Relaxed crystal structures

BaB4O7 (Pmn21), relaxed in HSE06:
{"group": "Pmn2_1", "cell": {"a": 10.942, "b": 4.511, "c": 4.293}, "sites": [["Ba", "2a", 0, 0.2217, 0], ["B", "4b", 0.1233, 0.6758, 0.4715], ["B", "4b", 0.2481, 0.823, 0.9997], ["O", "2a", 0, 0.7514, 0.5727], ["O", "4b", 0.1377, 0.737, 0.1437], ["O", "4b", 0.1486, 0.3661, 0.5353], ["O", "4b", 0.2167, 0.8775, 0.6474]]}
